Relaxed structures: P63/mmc InGaO3(0001) on Cmcm Ta3N5(110)

6 cells of InGaO3(0001) on 1 of Ta3N5(110), with [01-10] along [1-10]; the film is strained by +3.1% and −4.8% in the plane and +0.9% along its normal. The learned potential PET-MAD placed the film on the substrate, for up to three pairs of terminations. DFT then relaxed up to 6 Å on each side of the interface, with the rest of the substrate held and the rest of the film rigid, and the same atoms of each slab alone.

The interface (18 Ga, 18 In, 70 N, 54 O and 42 Ta atoms), relaxed in r2SCAN+rVV10:
202
Lattice="5.4743 0 0 0 10.272 0 0 0 57.6" pbc="T T F"
N 0.017 5.902 6.609
N 0.022 9.509 6.612
N 0.725 2.568 6.913
Ta 0.86 7.705 7.145
Ta 1.366 0.642 7.33
Ta 1.364 4.5 7.33
N 2.427 9.009 7.448
N 2.422 6.398 7.452
N 3.302 1.212 7.812
N 3.303 3.927 7.808
Ta 4.069 5.758 8.088
Ta 4.071 9.65 8.09
Ta 4.644 2.568 8.365
N 5.16 7.705 8.637
N 0.367 0.751 8.899
N 0.366 4.384 8.898
N 3.914 5.898 10.203
N 3.913 9.512 10.203
N 4.569 2.568 10.459
Ta 4.955 7.702 10.663
Ta 0.092 0.607 10.891
Ta 0.092 4.526 10.891
N 0.919 6.36 11.244
N 0.922 9.046 11.244
N 1.83 1.224 11.511
N 1.83 3.912 11.511
Ta 2.659 5.753 11.825
Ta 2.659 9.655 11.825
Ta 3.265 2.568 12.054
N 3.649 7.704 12.199
N 4.333 0.757 12.458
N 4.333 4.379 12.458
N 2.53 5.893 13.847
N 2.53 9.515 13.847
N 3.214 2.568 14.105
Ta 3.597 7.704 14.25
Ta 4.203 0.617 14.48
Ta 4.203 4.519 14.48
N 5.033 6.36 14.793
N 5.033 9.048 14.793
N 0.459 1.224 15.134
N 0.459 3.912 15.134
Ta 1.289 5.753 15.448
Ta 1.289 9.655 15.448
Ta 1.895 2.568 15.677
N 2.278 7.704 15.822
N 2.962 0.757 16.081
N 2.962 4.379 16.081
N 1.159 5.893 17.47
N 1.159 9.515 17.47
N 1.843 2.568 17.729
Ta 2.226 7.704 17.874
Ta 2.832 0.617 18.103
Ta 2.832 4.519 18.103
N 3.662 6.36 18.417
N 3.662 9.048 18.417
N 4.563 1.224 18.758
N 4.563 3.912 18.758
Ta 5.392 5.753 19.072
Ta 5.392 9.655 19.072
Ta 0.524 2.568 19.301
N 0.907 7.704 19.446
N 1.591 0.757 19.704
N 1.591 4.379 19.704
N 5.263 5.893 21.093
N 5.263 9.515 21.093
N 0.472 2.568 21.352
Ta 0.856 7.704 21.497
Ta 1.462 0.617 21.726
Ta 1.462 4.519 21.726
N 2.291 6.36 22.04
N 2.291 9.048 22.04
N 3.192 1.224 22.381
N 3.192 3.912 22.381
Ta 4.021 5.753 22.695
Ta 4.021 9.655 22.695
Ta 4.627 2.568 22.924
N 5.011 7.704 23.069
N 0.221 0.757 23.328
N 0.221 4.379 23.328
N 3.892 5.893 24.717
N 3.892 9.515 24.717
N 4.576 2.568 24.976
Ta 4.959 7.704 25.121
Ta 0.091 0.617 25.35
Ta 0.091 4.519 25.35
N 0.916 6.358 25.662
N 0.916 9.05 25.665
N 1.828 1.229 25.972
N 1.825 3.906 25.979
Ta 2.65 5.734 26.292
Ta 2.65 9.671 26.299
Ta 3.272 2.564 26.535
N 3.617 7.709 26.678
N 4.331 0.764 26.975
N 4.325 4.366 26.961
N 2.508 5.848 28.303
N 2.484 9.571 28.313
N 3.157 2.561 28.588
Ta 3.555 7.711 28.721
Ta 4.171 0.604 29.033
Ta 4.186 4.539 29.012
N 4.984 6.369 29.311
N 4.971 9.046 29.328
N 0.411 1.21 29.632
N 0.444 3.938 29.582
Ta 1.321 5.851 29.868
Ta 1.313 9.551 29.897
Ta 1.824 2.573 30.041
N 2.129 7.709 30.113
N 2.871 0.726 30.639
N 2.923 4.391 30.602
O 1.265 5.996 31.93
O 1.174 9.379 31.999
O 1.627 2.613 32.087
Ga 2.158 0.767 32.385
Ga 2.248 4.409 32.355
Ga 1.101 7.662 32.797
O 5.377 6.71 34.044
O 2.42 1.004 34.186
O 2.457 4.572 34.176
O 2.346 7.954 34.201
O 5.138 2.893 34.292
O 5.182 9.736 34.318
In 4.255 8.063 35.23
In 4.301 1.144 35.251
In 1.501 2.82 35.255
In 4.275 4.51 35.315
In 1.521 6.3 35.42
In 1.483 9.685 35.425
O 3.458 6.259 36.315
O 0.668 1.172 36.408
O 3.32 2.836 36.358
O 0.663 4.597 36.362
O 0.636 7.971 36.44
O 3.363 9.702 36.39
Ga 0.572 1.144 38.337
O 4.161 1.144 38.338
O 1.424 2.856 38.338
Ga 3.309 2.856 38.337
Ga 0.572 4.568 38.337
O 4.161 4.568 38.338
O 1.424 6.28 38.338
Ga 3.309 6.28 38.337
Ga 0.572 7.992 38.337
O 4.161 7.992 38.338
O 1.424 9.704 38.338
Ga 3.309 9.704 38.337
O 0.636 1.143 40.298
O 3.373 2.855 40.298
O 0.636 4.567 40.298
O 3.373 6.279 40.298
O 0.636 7.991 40.298
O 3.373 9.703 40.298
In 4.253 1.143 41.369
In 1.516 2.855 41.369
In 4.253 4.567 41.369
In 1.516 6.279 41.369
In 4.253 7.991 41.369
In 1.516 9.703 41.369
O 2.396 1.142 42.44
O 5.133 2.854 42.44
O 2.396 4.566 42.44
O 5.133 6.278 42.44
O 2.396 7.99 42.44
O 5.133 9.702 42.44
Ga 2.46 1.142 44.402
O 4.345 1.142 44.401
O 1.607 2.854 44.401
Ga 5.197 2.854 44.402
Ga 2.46 4.566 44.402
O 4.345 4.566 44.401
O 1.607 6.278 44.401
Ga 5.197 6.278 44.402
Ga 2.46 7.99 44.402
O 4.345 7.99 44.401
O 1.607 9.702 44.401
Ga 5.197 9.702 44.402
O 5.112 2.853 46.33
O 5.112 6.277 46.33
O 5.112 9.701 46.33
O 2.394 1.141 46.392
O 2.394 4.564 46.392
O 2.394 7.989 46.392
In 4.276 1.141 47.345
In 4.276 4.565 47.345
In 4.276 7.989 47.345
In 1.459 2.854 47.508
In 1.459 6.278 47.508
In 1.459 9.702 47.508
O 0.573 1.143 48.48
O 3.387 2.853 48.549
O 0.573 4.567 48.48
O 3.387 6.277 48.549
O 0.573 7.991 48.48
O 3.387 9.701 48.549
Ga 3.69 2.853 50.342
Ga 3.69 6.277 50.342
Ga 3.69 9.701 50.342
O 3.729 1.141 50.99
O 3.729 4.565 50.99
O 3.729 7.989 50.99

The strained slab of P63/mmc InGaO3(0001) alone (18 Ga, 18 In and 54 O atoms), relaxed in r2SCAN+rVV10:
90
Lattice="5.4743 0 0 0 10.272 0 0 0 33.6" pbc="T T F"
O 1.991 2.854 7.203
O 1.991 6.278 7.203
O 1.991 9.702 7.203
Ga 2.029 1.142 7.846
Ga 2.029 4.566 7.846
Ga 2.029 7.99 7.846
O 2.39 1.141 9.623
O 2.39 4.566 9.623
O 2.39 7.99 9.623
O 5.213 2.853 9.682
O 5.213 6.278 9.682
O 5.213 9.701 9.681
In 4.319 1.141 10.659
In 4.319 4.565 10.659
In 4.319 7.99 10.659
In 1.504 2.853 10.832
In 1.504 6.277 10.832
In 1.504 9.701 10.832
O 0.665 1.141 11.842
O 3.389 2.853 11.779
O 0.666 4.565 11.842
O 3.389 6.278 11.779
O 0.665 7.989 11.842
O 3.389 9.701 11.779
Ga 0.575 1.141 13.769
O 4.164 1.141 13.769
O 1.427 2.853 13.769
Ga 3.312 2.853 13.769
Ga 0.575 4.566 13.769
O 4.164 4.565 13.769
O 1.427 6.277 13.769
Ga 3.312 6.278 13.769
Ga 0.575 7.99 13.769
O 4.164 7.989 13.769
O 1.427 9.701 13.769
Ga 3.312 9.701 13.769
O 0.639 1.141 15.73
O 3.376 2.853 15.73
O 0.639 4.565 15.73
O 3.376 6.277 15.73
O 0.639 7.989 15.73
O 3.376 9.701 15.73
In 4.255 1.14 16.801
In 1.518 2.852 16.801
In 4.255 4.564 16.801
In 1.518 6.276 16.801
In 4.255 7.988 16.801
In 1.518 9.7 16.801
O 2.399 1.139 17.872
O 5.136 2.851 17.872
O 2.399 4.563 17.872
O 5.136 6.275 17.872
O 2.399 7.988 17.872
O 5.136 9.7 17.872
Ga 2.463 1.14 19.834
O 4.347 1.139 19.833
O 1.61 2.851 19.833
Ga 5.2 2.852 19.834
Ga 2.463 4.564 19.834
O 4.347 4.563 19.833
O 1.61 6.275 19.833
Ga 5.2 6.276 19.834
Ga 2.463 7.988 19.834
O 4.347 7.987 19.833
O 1.61 9.699 19.833
Ga 5.2 9.7 19.834
O 2.397 1.138 21.823
O 5.115 2.851 21.762
O 2.397 4.562 21.823
O 5.115 6.275 21.762
O 2.397 7.986 21.823
O 5.115 9.699 21.762
In 4.279 1.138 22.777
In 4.279 4.562 22.777
In 4.279 7.986 22.777
In 1.462 2.852 22.94
In 1.462 6.276 22.94
In 1.462 9.7 22.94
O 0.575 1.141 23.912
O 0.575 4.565 23.912
O 0.575 7.989 23.912
O 3.39 2.851 23.98
O 3.39 6.275 23.98
O 3.39 9.699 23.98
Ga 3.692 2.85 25.774
Ga 3.692 6.274 25.774
Ga 3.692 9.698 25.774
O 3.731 1.138 26.422
O 3.731 4.562 26.422
O 3.731 7.986 26.422
